Relaxed surfaces of HfZr3N2 (Amm2)

Miller indices refer to the conventional cell with roughly a = 3.3 Å, b = 7.6 Å, c = 7.6 Å. A slab's termination, or an adsorbate's site, needn't be the most stable one. Unless it was free, the lattice is the bulk crystal's, which may come from another functional.

A (001) slab (3 Hf, 6 N and 9 Zr atoms), relaxed in r2SCAN with the first 11 atoms held:
18
Lattice="3.2897 0 0 0 7.6599 0 0 0 25.6863" pbc="T T F"
Zr 0 0 6.404
N 0 3.83 7.745
N 1.645 0 7.843
Zr 1.645 2.297 7.775
Zr 1.645 5.363 7.775
Hf 0 0 9.346
Zr 0 3.83 10.047
N 0 0 11.577
Zr 1.645 1.56 11.596
N 1.645 3.83 11.632
Zr 1.645 6.1 11.596
Hf 0 3.83 13.12
Zr 0 0 13.829
N 1.645 0 15.414
Zr 1.645 2.303 15.402
N 0 3.83 15.403
Zr 1.645 5.357 15.402
Hf 0 0 16.767

A (001) slab with F added as an adsorbate (1 F, 6 Hf, 12 N and 18 Zr atoms), relaxed in r2SCAN with the first 22 atoms held:
37
Lattice="6.5793 0 0 0 7.6599 0 0 0 25.6863" pbc="T T F"
Zr 0 0 6.404
Zr 3.29 0 6.404
N 0 3.83 7.745
N 3.29 3.83 7.745
N 1.645 0 7.843
N 4.934 0 7.843
Zr 1.645 2.297 7.775
Zr 4.934 2.297 7.775
Zr 1.645 5.363 7.775
Zr 4.934 5.363 7.775
Hf 0 0 9.346
Hf 3.29 0 9.346
Zr 0 3.83 10.047
Zr 3.29 3.83 10.047
N 0 0 11.577
N 3.29 0 11.577
Zr 1.645 1.56 11.596
Zr 4.934 1.56 11.596
N 1.645 3.83 11.632
N 4.934 3.83 11.632
Zr 1.645 6.1 11.596
Zr 4.934 6.1 11.596
Hf 3.299 3.83 13.115
Hf 6.569 3.83 13.115
Zr 0.014 0 13.836
Zr 3.273 0 13.837
Zr 4.934 2.318 15.312
Zr 4.933 5.345 15.313
N 1.643 0.002 15.424
N 4.933 0.002 15.447
Zr 1.642 2.294 15.412
N 0.009 3.832 15.391
N 3.278 3.831 15.391
Zr 1.643 5.368 15.413
Hf 3.322 0.002 16.82
Hf 6.544 0.002 16.821
F 4.933 0.001 18.236

A (001) slab with F added as an adsorbate (1 F, 6 Hf, 12 N and 18 Zr atoms), relaxed in r2SCAN with the first 22 atoms held:
37
Lattice="6.5793 0 0 0 7.6599 0 0 0 25.6863" pbc="T T F"
Hf 0 0 6.414
Hf 3.29 0 6.414
N 1.645 0 7.77
N 4.934 0 7.77
Zr 1.645 2.303 7.775
Zr 4.934 2.303 7.775
N 0 3.83 7.769
N 3.29 3.83 7.769
Zr 1.645 5.357 7.775
Zr 4.934 5.357 7.775
Zr 0 0 9.354
Zr 3.29 0 9.354
Hf 0 3.83 10.047
Hf 3.29 3.83 10.047
N 0 0 11.61
N 3.29 0 11.61
Zr 1.645 1.56 11.59
Zr 4.934 1.56 11.59
N 1.645 3.83 11.554
N 4.934 3.83 11.554
Zr 1.645 6.1 11.59
Zr 4.934 6.1 11.59
Zr 0.008 3.83 13.114
Zr 3.281 3.83 13.114
Hf 3.304 0 13.84
Hf 6.565 0 13.841
N 4.934 0 15.348
Zr 1.645 2.309 15.313
Zr 1.644 5.352 15.313
N 1.645 0 15.37
Zr 4.935 2.291 15.403
N 3.3 3.831 15.411
N 6.569 3.83 15.411
Zr 4.935 5.369 15.402
Zr 0.038 0 16.828
Zr 3.254 0 16.826
F 1.645 7.659 18.276

A (013) slab (8 Hf, 16 N and 24 Zr atoms), relaxed in r2SCAN with the first 22 atoms held:
48
Lattice="6.5793 0 0 0 12.1009 0 0 0 24.613" pbc="T T F"
Zr 1.645 1.48 10.581
Zr 4.934 1.48 10.581
Zr 0 7.978 10.801
Zr 3.29 7.978 10.801
N 0 12.094 11.052
N 3.29 12.094 11.052
Hf 0 4.12 11.335
Hf 3.29 4.12 11.335
Zr 1.645 10.619 11.56
Zr 4.934 10.619 11.56
N 1.645 8.475 12.307
N 4.934 8.475 12.307
Zr 1.645 6.308 12.984
Zr 4.934 6.308 12.984
Zr 0 0.704 13.204
Zr 3.29 0.704 13.204
N 0 4.821 13.455
N 3.29 4.821 13.455
Hf 0 8.948 13.738
Hf 3.29 8.948 13.738
Zr 1.645 3.346 13.963
Zr 4.934 3.346 13.963
N 4.934 10.841 7.946
Zr 4.934 8.829 8.304
Zr 1.645 8.809 8.364
Zr 3.292 3.114 8.509
Zr 6.577 3.114 8.509
N 0.027 7.395 8.538
N 3.263 7.395 8.538
Hf 3.319 11.664 8.867
Hf 6.55 11.664 8.867
Zr 1.645 5.838 9.092
Zr 4.934 5.844 9.099
N 1.645 3.65 9.849
N 4.934 3.658 9.853
N 1.645 1.195 14.764
N 4.934 1.201 14.769
Zr 1.645 11.079 15.453
Zr 4.934 11.085 15.467
Zr 0.033 5.221 15.709
Zr 3.256 5.221 15.709
Hf 0.003 1.709 16.028
Hf 3.287 1.709 16.028
N 3.319 9.521 15.976
N 6.55 9.521 15.976
Zr 1.645 8.093 16.222
Zr 4.934 8.104 16.153
N 1.645 6.099 16.618

A (013) slab (8 Hf, 16 N and 24 Zr atoms), relaxed in r2SCAN with the first 25 atoms held:
48
Lattice="6.5793 0 0 0 12.1009 0 0 0 24.613" pbc="T T F"
N 1.645 6.099 6.745
Zr 1.645 8.093 7.141
Zr 4.934 8.104 7.21
Hf 0.003 1.709 7.335
Hf 3.287 1.709 7.335
N 3.319 9.521 7.387
N 6.55 9.521 7.387
Zr 0.033 5.221 7.654
Zr 3.256 5.221 7.654
Zr 1.645 11.079 7.91
Zr 4.934 11.085 7.896
N 1.645 1.195 8.599
N 4.934 1.201 8.594
Zr 1.645 3.346 9.4
Zr 4.934 3.346 9.4
Hf 0 8.948 9.625
Hf 3.29 8.948 9.625
N 0 4.821 9.908
N 3.29 4.821 9.908
Zr 0 0.704 10.159
Zr 3.29 0.704 10.159
Zr 1.645 6.308 10.379
Zr 4.934 6.308 10.379
N 1.645 8.475 11.057
N 4.934 8.475 11.057
Zr 1.645 10.609 11.931
Zr 4.934 10.616 11.891
Hf 0.003 4.27 12.082
Hf 3.287 4.27 12.082
N 3.295 0.024 12.333
N 6.574 0.024 12.333
Zr 3.291 7.886 12.522
Zr 6.578 7.886 12.522
Zr 1.645 1.609 12.653
Zr 4.934 1.624 12.654
N 1.645 3.734 13.527
N 4.934 3.742 13.53
Zr 4.934 5.896 14.343
Zr 1.645 5.896 14.36
Hf 0.001 11.87 14.496
Hf 3.288 11.87 14.496
N 0.028 7.495 14.84
N 3.262 7.495 14.84
Zr 0.003 3.141 14.854
Zr 3.287 3.141 14.854
Zr 1.645 8.918 14.924
Zr 4.934 8.919 14.972
N 4.934 10.953 15.239

A (013) slab with F added as an adsorbate (1 F, 8 Hf, 16 N and 24 Zr atoms), relaxed in r2SCAN with the first 25 atoms held:
49
Lattice="6.5793 0 0 0 12.1009 0 0 0 24.613" pbc="T T F"
N 1.645 6.099 6.745
Zr 1.645 8.093 7.141
Zr 4.934 8.104 7.21
Hf 0.003 1.709 7.335
Hf 3.287 1.709 7.335
N 3.319 9.521 7.387
N 6.55 9.521 7.387
Zr 0.033 5.221 7.654
Zr 3.256 5.221 7.654
Zr 1.645 11.079 7.91
Zr 4.934 11.085 7.896
N 1.645 1.195 8.599
N 4.934 1.201 8.594
Zr 1.645 3.346 9.4
Zr 4.934 3.346 9.4
Hf 0 8.948 9.625
Hf 3.29 8.948 9.625
N 0 4.821 9.908
N 3.29 4.821 9.908
Zr 0 0.704 10.159
Zr 3.29 0.704 10.159
Zr 1.645 6.308 10.379
Zr 4.934 6.308 10.379
N 1.645 8.475 11.057
N 4.934 8.475 11.057
Zr 1.645 10.608 11.911
Zr 4.934 10.616 11.862
Hf 0.008 4.248 12.082
Hf 3.282 4.248 12.082
N -0.001 0.022 12.321
N 3.29 0.022 12.321
Zr 3.295 7.895 12.524
Zr 6.574 7.895 12.524
Zr 4.934 1.604 12.644
Zr 1.645 1.597 12.689
N 1.645 3.71 13.536
N 4.934 3.737 13.551
Zr 1.645 5.871 14.337
Zr 4.934 5.933 14.255
Hf 3.301 11.81 14.477
Hf 6.568 11.81 14.477
N 0.028 7.485 14.832
N 3.262 7.485 14.832
Zr 3.342 3.138 14.92
Zr 6.527 3.138 14.92
Zr 1.645 8.901 14.92
Zr 4.934 8.909 14.989
N 4.934 10.944 15.316
F 4.934 2.973 16.381

A (013) slab with F added as an adsorbate (1 F, 8 Hf, 16 N and 24 Zr atoms), relaxed in r2SCAN with the first 25 atoms held:
49
Lattice="6.5793 0 0 0 12.1009 0 0 0 24.613" pbc="T T F"
N 4.934 10.841 6.696
Zr 1.645 8.809 7.114
Zr 4.934 8.829 7.054
Zr 3.292 3.114 7.259
Zr 6.577 3.114 7.259
N 0.027 7.395 7.288
N 3.263 7.395 7.288
Hf 3.319 11.664 7.617
Hf 6.55 11.664 7.617
Zr 1.645 5.838 7.842
Zr 4.934 5.844 7.849
N 1.645 3.65 8.599
N 4.934 3.658 8.603
Zr 1.645 1.48 9.331
Zr 4.934 1.48 9.331
Zr 0 7.978 9.551
Zr 3.29 7.978 9.551
N 0 12.094 9.802
N 3.29 12.094 9.802
Hf 0 4.12 10.085
Hf 3.29 4.12 10.085
Zr 1.645 10.619 10.31
Zr 4.934 10.619 10.31
N 1.645 8.475 11.057
N 4.934 8.475 11.057
Zr 1.645 6.312 11.804
Zr 4.934 6.317 11.863
Zr 3.298 0.568 12.002
Zr 6.571 0.568 12.002
N 3.293 4.794 12.219
N 6.576 4.794 12.219
Hf 0.005 9.033 12.458
Hf 3.285 9.033 12.458
Zr 1.645 3.239 12.581
Zr 4.934 3.241 12.622
N 1.645 1.12 13.538
N 4.934 1.146 13.526
Zr 1.645 10.993 14.192
Zr 4.934 11.066 14.287
Zr 0.018 5.1 14.445
Zr 3.272 5.1 14.445
N 3.319 9.443 14.739
N 6.55 9.443 14.739
Hf 0.046 1.684 14.837
Hf 3.244 1.684 14.837
Zr 4.934 8.027 14.837
Zr 1.645 8.025 14.915
N 1.645 6.005 15.294
F 1.645 1.83 16.265

A (013) slab (8 Hf, 16 N and 24 Zr atoms), relaxed in r2SCAN with the first 25 atoms held:
48
Lattice="6.5793 0 0 0 12.1009 0 0 0 24.613" pbc="T T F"
N 4.934 10.841 6.696
Zr 1.645 8.809 7.114
Zr 4.934 8.829 7.054
Zr 3.292 3.114 7.259
Zr 6.577 3.114 7.259
N 0.027 7.395 7.288
N 3.263 7.395 7.288
Hf 3.319 11.664 7.617
Hf 6.55 11.664 7.617
Zr 1.645 5.838 7.842
Zr 4.934 5.844 7.849
N 1.645 3.65 8.599
N 4.934 3.658 8.603
Zr 1.645 1.48 9.331
Zr 4.934 1.48 9.331
Zr 0 7.978 9.551
Zr 3.29 7.978 9.551
N 0 12.094 9.802
N 3.29 12.094 9.802
Hf 0 4.12 10.085
Hf 3.29 4.12 10.085
Zr 1.645 10.619 10.31
Zr 4.934 10.619 10.31
N 1.645 8.475 11.057
N 4.934 8.475 11.057
Zr 1.645 6.312 11.837
Zr 4.934 6.316 11.886
Zr 3.291 0.547 12
Zr 6.578 0.547 12
N 3.29 4.794 12.223
N 6.579 4.794 12.223
Hf 0 9.041 12.457
Hf 3.289 9.041 12.457
Zr 1.645 3.219 12.591
Zr 4.934 3.232 12.586
N 1.645 1.114 13.522
N 4.934 1.121 13.521
Zr 1.645 11.034 14.29
Zr 4.934 11.031 14.309
Zr 0.01 5.029 14.47
Zr 3.28 5.029 14.47
N 3.32 9.43 14.748
N 6.549 9.43 14.748
Hf 3.292 1.68 14.776
Hf 6.577 1.68 14.776
Zr 4.934 8.003 14.838
Zr 1.645 8.011 14.899
N 1.645 5.995 15.224

A (010) slab (3 Hf, 6 N and 9 Zr atoms), relaxed in r2SCAN:
18
Lattice="3.2897 0 0 0 7.5932 0 0 0 25.7794" pbc="T T F"
Zr 1.645 3.777 7.664
N 1.645 0.044 9.004
Zr 0 6.076 9.025
Hf 0 1.517 9.062
N 0 3.783 9.086
Zr 1.645 3.806 10.627
Zr 1.645 7.581 11.341
Zr 0 2.239 12.89
N 1.645 3.826 12.89
Hf 0 5.341 12.89
N 0 7.564 12.89
Zr 1.645 7.581 14.438
Zr 1.645 3.806 15.152
Hf 0 1.517 16.717
N 0 3.783 16.693
N 1.645 0.044 16.775
Zr 0 6.076 16.755
Zr 1.645 3.777 18.116

A (010) slab with F added as an adsorbate (1 F, 6 Hf, 12 N and 18 Zr atoms), relaxed in r2SCAN with the first 22 atoms held:
37
Lattice="6.5793 0 0 0 7.5932 0 0 0 25.7794" pbc="T T F"
Zr 1.645 3.777 6.414
Zr 4.934 3.777 6.414
N 1.645 0.044 7.754
N 4.934 0.044 7.754
Hf 0 1.517 7.812
Hf 3.29 1.517 7.812
N 0 3.783 7.836
N 3.29 3.783 7.836
Zr 0 6.076 7.775
Zr 3.29 6.076 7.775
Zr 1.645 3.806 9.377
Zr 4.934 3.806 9.377
Zr 1.645 7.581 10.091
Zr 4.934 7.581 10.091
Zr 0 2.239 11.64
Zr 3.29 2.239 11.64
N 1.645 3.826 11.64
N 4.934 3.826 11.64
Hf 0 5.341 11.64
Hf 3.29 5.341 11.64
N 0 7.564 11.64
N 3.29 7.564 11.64
Zr 1.653 7.584 13.182
Zr 4.926 7.585 13.182
Zr 1.631 3.801 13.907
Zr 4.946 3.8 13.907
Hf 3.289 1.502 15.38
Zr 3.288 6.087 15.411
N 1.634 0.042 15.508
N 4.942 0.041 15.508
Hf 6.577 1.523 15.48
N 3.29 3.778 15.484
N 6.578 3.779 15.453
Zr 6.578 6.066 15.508
Zr 1.681 3.778 16.921
Zr 4.898 3.778 16.921
F 3.287 3.814 18.365
